Relaxed crystal structures

TlPbF3 (R3c), relaxed in r2SCAN:
{"group": "R3c", "cell": {"a": 6.808, "c": 14.79}, "sites": [["Tl", "6a", 0, 0, 0.283], ["Pb", "6a", 0, 0, 0.031], ["F", "18b", 0.4459, 0.0655, 0.2547]]}

CsPbF3 (Pna21), relaxed in r2SCAN:
{"group": "Pna2_1", "cell": {"a": 6.609, "b": 6.894, "c": 9.721}, "sites": [["Cs", "4a", 0.0098, 0.0005, 0.255], ["Pb", "4a", -0.0103, 0.4996, 0.0037], ["F", "4a", 0.5166, 0.0555, 0.2701], ["F", "4a", 0.2769, 0.6971, 0.0111], ["F", "4a", 0.2761, 0.7546, 0.4531]]}

PbLaOF3 (R3m), relaxed in r2SCAN:
{"group": "R3m", "cell": {"a": 4.119, "c": 20.365}, "sites": [["La", "3a", 0, 0, 0], ["Pb", "3a", 0, 0, 0.4881], ["O", "3a", 0, 0, 0.3716], ["F", "3a", 0, 0, 0.1216], ["F", "3a", 0, 0, 0.627], ["F", "3a", 0, 0, 0.8786]]}

Pb3OF4 (Imm2), relaxed in r2SCAN:
{"group": "Imm2", "cell": {"a": 4.186, "b": 12.399, "c": 5.874}, "sites": [["Pb", "2a", 0, 0, 0.055], ["Pb", "4d", 0, 0.3433, 0.9983], ["O", "2b", 0, 0.5, 0.7506], ["F", "4d", 0, 0.1897, 0.7874], ["F", "4d", 0, 0.1566, 0.2905]]}

Cs4PbSF4 (Cm), relaxed in r2SCAN:
{"group": "Cm", "cell": {"a": 32.796, "b": 4.169, "c": 4.245, "beta": 97.93}, "sites": [["Pb", "2a", 0.0065, 0, 0.9665], ["S", "2a", 0.499, 0, 0.3729], ["Cs", "2a", 0.6011, 0, 0.5929], ["Cs", "2a", 0.1998, 0, 0.1843], ["Cs", "2a", 0.3912, 0, 0.3905], ["Cs", "2a", 0.7943, 0, 0.7849], ["F", "2a", 0.0811, 0, 0.0669], ["F", "2a", 0.6918, 0, 0.6744], ["F", "2a", 0.8807, 0, 0.8778], ["F", "2a", 0.2862, 0, 0.2761]]}

Cs2PbSF2 (Pmn21), relaxed in r2SCAN:
{"group": "Pmn2_1", "cell": {"a": 4.221, "b": 18.334, "c": 4.258}, "sites": [["Pb", "2a", 0, 0.0811, 0.04], ["S", "2a", 0, 0.9326, 1.0923], ["F", "2a", 0, 0.2515, -0.0265], ["Cs", "2a", 0, 0.7442, -0.0253], ["Cs", "2a", 0, 0.4172, -0.0229], ["F", "2a", 0, 0.5807, -0.0222]]}

CsPbSF (Pmn21), relaxed in r2SCAN:
{"group": "Pmn2_1", "cell": {"a": 4.213, "b": 12.294, "c": 4.263}, "sites": [["Pb", "2a", 0, 0.121, 0.04], ["S", "2a", 0, 0.8993, 0.0929], ["F", "2a", 0, 0.3729, 0.9749], ["Cs", "2a", 0, 0.6185, 0.9756]]}

PbBiO2F (P2221), relaxed in PBEsol:
{"group": "P222_1", "cell": {"a": 5.636, "b": 5.999, "c": 5.63}, "sites": [["Bi", "2c", 0, 0.1892, 0.25], ["Pb", "2d", 0.5, 0.7843, 0.25], ["O", "2a", 0.249, 0, 0], ["O", "2a", 0.7554, 0, 0], ["F", "2b", 0.1622, 0.5, 0]]}

Pb3SF4 (P2/m), relaxed in PBEsol:
{"group": "P2/m", "cell": {"a": 4.169, "b": 3.99, "c": 9.29, "beta": 97.18}, "sites": [["Pb", "1a", 0, 0, 0], ["Pb", "2n", 0.3732, 0.5, 0.6731], ["S", "1c", 0, 0, 0.5], ["F", "2m", 0.4603, 0, 0.8423], ["F", "2n", 0.0215, 0.5, 0.1676]]}

CsPb2S2F (Imm2), relaxed in r2SCAN:
{"group": "Imm2", "cell": {"a": 4.201, "b": 18.676, "c": 4.261}, "sites": [["F", "2a", 0, 0, 0.975], ["Cs", "2b", 0, 0.5, 0.9778], ["Pb", "4d", 0, 0.1697, 0.0436], ["S", "4d", 0, 0.3148, 0.0975]]}

CsPb2S2F (Cm), relaxed in r2SCAN:
{"group": "Cm", "cell": {"a": 19.22, "b": 4.223, "c": 4.218, "beta": 96.09}, "sites": [["Cs", "2a", 0, 0, 0], ["Pb", "2a", 0.321, 0, 0.1585], ["Pb", "2a", 0.6698, 0, 0.5694], ["S", "2a", 0.1806, 0, 0.0549], ["S", "2a", 0.8233, 0, 0.6077], ["F", "2a", 0.5391, 0, 0.5179]]}

Pb2BiOF5 (Imm2), relaxed in PBEsol:
{"group": "Imm2", "cell": {"a": 4.05, "b": 12.634, "c": 5.823}, "sites": [["Pb", "4d", 0, 0.3461, 0], ["Bi", "2a", 0, 0, 0.0376], ["O", "2b", 0, 0.5, 0.7454], ["F", "2b", 0, 0.5, 0.2548], ["F", "4d", 0, 0.152, 0.7694], ["F", "4d", 0, 0.157, 0.2495]]}

Pb2YOF5 (Imm2), relaxed in PBEsol:
{"group": "Imm2", "cell": {"a": 4.015, "b": 12.813, "c": 5.648}, "sites": [["Pb", "4d", 0, 0.353, 0], ["Y", "2a", 0, 0, 0.0377], ["O", "2b", 0, 0.5, 0.7682], ["F", "2b", 0, 0.5, 0.3043], ["F", "4d", 0, 0.1289, 0.7627], ["F", "4d", 0, 0.1524, 0.2362]]}
